Relaxed crystal structures

CrNiAs2 (Pnnm), relaxed in r2SCAN:
{"group": "Pnnm", "cell": {"a": 5.304, "b": 6.39, "c": 3.655}, "sites": [["Cr", "2a", 0, 0, 0], ["Ni", "2d", 0, 0.5, 0.5], ["As", "4g", 0.2281, 0.3402, 0]]}
